Relaxed structures from a DFT study of Rh (Fm-3m); in shear on (111) along [1-10]

They can include metastable forms, forms that only their symmetry keeps from distorting, and reference structures, such as a clean host or a free molecule. Many lattices were held, and may come from another functional.

The crystal (Rh), relaxed in r2SCAN with its shear strain held at 1.4% and its other strains free:
{"group": "P-1", "cell": {"a": 2.673, "b": 2.684, "c": 2.687, "alpha": 119.88, "beta": 119.46, "gamma": 90.38}, "sites": [["Rh", "1a", 0, 0, 0]]}

The crystal (Rh), relaxed in r2SCAN with its shear strain held at 3.5% and its other strains free:
{"group": "P-1", "cell": {"a": 2.655, "b": 2.679, "c": 2.687, "alpha": 119.71, "beta": 118.63, "gamma": 90.99}, "sites": [["Rh", "1a", 0, 0, 0]]}

The crystal (Rh), relaxed in r2SCAN with its shear strain held at 7% and its other strains free:
{"group": "P-1", "cell": {"a": 2.629, "b": 2.671, "c": 2.685, "alpha": 119.41, "beta": 117.14, "gamma": 92.13}, "sites": [["Rh", "1a", 0, 0, 0]]}

The crystal (Rh), relaxed in r2SCAN with its shear strain held at 10.5% and its other strains free:
{"group": "P-1", "cell": {"a": 2.61, "b": 2.664, "c": 2.682, "alpha": 119.21, "beta": 115.52, "gamma": 93.4}, "sites": [["Rh", "1a", 0, 0, 0]]}

The crystal (Rh), relaxed in r2SCAN with its shear strain held at 17.5% and its other strains free:
{"group": "P-1", "cell": {"a": 2.601, "b": 2.653, "c": 2.675, "alpha": 119.32, "beta": 111.82, "gamma": 96.4}, "sites": [["Rh", "1a", 0, 0, 0]]}

The crystal (Rh), relaxed in r2SCAN with its shear strain held at 12.25% and its other strains free:
{"group": "P-1", "cell": {"a": 2.604, "b": 2.661, "c": 2.68, "alpha": 119.18, "beta": 114.64, "gamma": 94.1}, "sites": [["Rh", "1a", 0, 0, 0]]}

The crystal (Rh), relaxed in r2SCAN with its shear strain held at 14% and its other strains free:
{"group": "P-1", "cell": {"a": 2.601, "b": 2.658, "c": 2.679, "alpha": 119.2, "beta": 113.73, "gamma": 94.82}, "sites": [["Rh", "1a", 0, 0, 0]]}

The crystal (Rh), relaxed in PBEsol with its shear strain held at 1.4% and its other strains free:
{"group": "P-1", "cell": {"a": 2.659, "b": 2.67, "c": 2.673, "alpha": 119.88, "beta": 119.47, "gamma": 90.38}, "sites": [["Rh", "1a", 0, 0, 0]]}

The crystal (Rh), relaxed in PBEsol with its shear strain held at 3.5% and its other strains free:
{"group": "P-1", "cell": {"a": 2.641, "b": 2.665, "c": 2.673, "alpha": 119.69, "beta": 118.63, "gamma": 90.99}, "sites": [["Rh", "1a", 0, 0, 0]]}

The crystal (Rh), relaxed in PBEsol with its shear strain held at 7% and its other strains free:
{"group": "P-1", "cell": {"a": 2.614, "b": 2.656, "c": 2.671, "alpha": 119.39, "beta": 117.15, "gamma": 92.12}, "sites": [["Rh", "1a", 0, 0, 0]]}

The crystal (Rh), relaxed in PBEsol with its shear strain held at 10.5% and its other strains free:
{"group": "P-1", "cell": {"a": 2.595, "b": 2.649, "c": 2.668, "alpha": 119.17, "beta": 115.55, "gamma": 93.38}, "sites": [["Rh", "1a", 0, 0, 0]]}

The crystal (Rh), relaxed in PBEsol with its shear strain held at 14% and its other strains free:
{"group": "P-1", "cell": {"a": 2.584, "b": 2.643, "c": 2.665, "alpha": 119.09, "beta": 113.8, "gamma": 94.78}, "sites": [["Rh", "1a", 0, 0, 0]]}

The crystal (Rh), relaxed in PBEsol with its shear strain held at 17.5% and its other strains free:
{"group": "P-1", "cell": {"a": 2.582, "b": 2.637, "c": 2.663, "alpha": 119.18, "beta": 111.93, "gamma": 96.3}, "sites": [["Rh", "1a", 0, 0, 0]]}

The crystal (Rh), relaxed in PBEsol with its shear strain held at 21% and its other strains free:
{"group": "P-1", "cell": {"a": 2.589, "b": 2.634, "c": 2.659, "alpha": 119.42, "beta": 109.94, "gamma": 98.07}, "sites": [["Rh", "1a", 0, 0, 0]]}

The crystal (Rh), relaxed in PBEsol with its shear strain held at 12.25% and its other strains free:
{"group": "P-1", "cell": {"a": 2.589, "b": 2.646, "c": 2.667, "alpha": 119.12, "beta": 114.69, "gamma": 94.07}, "sites": [["Rh", "1a", 0, 0, 0]]}

The crystal (Rh), relaxed in PBEsol with its shear strain held at 15.29% and its other strains free:
{"group": "P-1", "cell": {"a": 2.583, "b": 2.641, "c": 2.664, "alpha": 119.12, "beta": 113.12, "gamma": 95.32}, "sites": [["Rh", "1a", 0, 0, 0]]}

The crystal (Rh), relaxed in RPBE with its shear strain held at 1.4% and its other strains free:
{"group": "P-1", "cell": {"a": 2.711, "b": 2.721, "c": 2.725, "alpha": 119.88, "beta": 119.46, "gamma": 90.38}, "sites": [["Rh", "1a", 0, 0, 0]]}

The crystal (Rh), relaxed in RPBE with its shear strain held at 3.5% and its other strains free:
{"group": "P-1", "cell": {"a": 2.691, "b": 2.717, "c": 2.724, "alpha": 119.71, "beta": 118.63, "gamma": 90.99}, "sites": [["Rh", "1a", 0, 0, 0]]}

The crystal (Rh), relaxed in RPBE with its shear strain held at 7% and its other strains free:
{"group": "P-1", "cell": {"a": 2.665, "b": 2.709, "c": 2.723, "alpha": 119.42, "beta": 117.14, "gamma": 92.11}, "sites": [["Rh", "1a", 0, 0, 0]]}

The crystal (Rh), relaxed in RPBE with its shear strain held at 10.5% and its other strains free:
{"group": "P-1", "cell": {"a": 2.646, "b": 2.702, "c": 2.72, "alpha": 119.21, "beta": 115.52, "gamma": 93.4}, "sites": [["Rh", "1a", 0, 0, 0]]}

The crystal (Rh), relaxed in RPBE with its shear strain held at 14% and its other strains free:
{"group": "P-1", "cell": {"a": 2.636, "b": 2.695, "c": 2.717, "alpha": 119.15, "beta": 113.75, "gamma": 94.81}, "sites": [["Rh", "1a", 0, 0, 0]]}

The crystal (Rh), relaxed in RPBE with its shear strain held at 17.5% and its other strains free:
{"group": "P-1", "cell": {"a": 2.635, "b": 2.69, "c": 2.714, "alpha": 119.26, "beta": 111.87, "gamma": 96.34}, "sites": [["Rh", "1a", 0, 0, 0]]}

The crystal (Rh), relaxed in RPBE with its shear strain held at 12.25% and its other strains free:
{"group": "P-1", "cell": {"a": 2.64, "b": 2.698, "c": 2.718, "alpha": 119.17, "beta": 114.65, "gamma": 94.09}, "sites": [["Rh", "1a", 0, 0, 0]]}

The crystal (Rh), relaxed in RPBE with its shear strain held at 15.08% and its other strains free:
{"group": "P-1", "cell": {"a": 2.635, "b": 2.693, "c": 2.716, "alpha": 119.18, "beta": 113.18, "gamma": 95.26}, "sites": [["Rh", "1a", 0, 0, 0]]}
